Relaxed structures from a DFT study of the midpoint of the slip by 1/6[11-2] on (111) in Au (Fm-3m)

They can include metastable forms and reference structures, such as a clean host or a free molecule. Learned potentials proposed many of the starting structures, and made any amorphous part.

The alloy (Au72), relaxed in r2SCAN with the slip held at 50% of its length:
72
Lattice="8.7494 -5.0515 0 0 10.1029 0 -0.7291 0.421 14.3767" pbc="T T T"
Au 6.562 -3.789 1.333
Au 2.187 -1.263 1.333
Au 5.104 -1.263 1.333
Au 8.02 -1.263 1.333
Au 0.729 1.263 1.333
Au 3.646 1.263 1.333
Au 6.562 1.263 1.333
Au 2.187 3.789 1.333
Au 5.104 3.789 1.333
Au 8.02 3.789 1.333
Au 0.729 6.314 1.333
Au 3.646 6.314 1.333
Au 5.104 -2.947 3.723
Au 8.02 -2.947 3.723
Au 0.729 -0.421 3.723
Au 3.646 -0.421 3.723
Au 6.562 -0.421 3.723
Au 2.187 2.105 3.723
Au 5.104 2.105 3.723
Au 8.02 2.105 3.723
Au 0.729 4.631 3.723
Au 3.646 4.631 3.723
Au 6.562 4.631 3.723
Au 2.187 7.156 3.723
Au 8.02 -4.631 6.104
Au 3.646 -2.105 6.104
Au 6.562 -2.105 6.104
Au 2.187 0.421 6.104
Au 5.104 0.421 6.104
Au 8.02 0.421 6.104
Au 0.729 2.947 6.104
Au 3.646 2.947 6.104
Au 6.562 2.947 6.104
Au 2.187 5.472 6.104
Au 5.104 5.472 6.104
Au 0.729 7.998 6.104
Au 6.562 -3.789 8.484
Au 2.187 -1.263 8.484
Au 5.104 -1.263 8.484
Au 8.02 -1.263 8.484
Au 0.729 1.263 8.484
Au 3.646 1.263 8.484
Au 6.562 1.263 8.484
Au 2.187 3.789 8.484
Au 5.104 3.789 8.484
Au 8.02 3.789 8.484
Au 0.729 6.314 8.484
Au 3.646 6.314 8.484
Au 5.104 -2.947 10.865
Au 8.02 -2.947 10.865
Au 0.729 -0.421 10.865
Au 3.646 -0.421 10.865
Au 6.562 -0.421 10.865
Au 2.187 2.105 10.865
Au 5.104 2.105 10.865
Au 8.02 2.105 10.865
Au 0.729 4.631 10.865
Au 3.646 4.631 10.865
Au 6.562 4.631 10.865
Au 2.187 7.156 10.865
Au 8.02 -4.631 13.255
Au 3.646 -2.105 13.255
Au 6.562 -2.105 13.255
Au 2.187 0.421 13.255
Au 5.104 0.421 13.255
Au 8.02 0.421 13.255
Au 0.729 2.947 13.255
Au 3.646 2.947 13.255
Au 6.562 2.947 13.255
Au 2.187 5.472 13.255
Au 5.104 5.472 13.255
Au 0.729 7.998 13.255
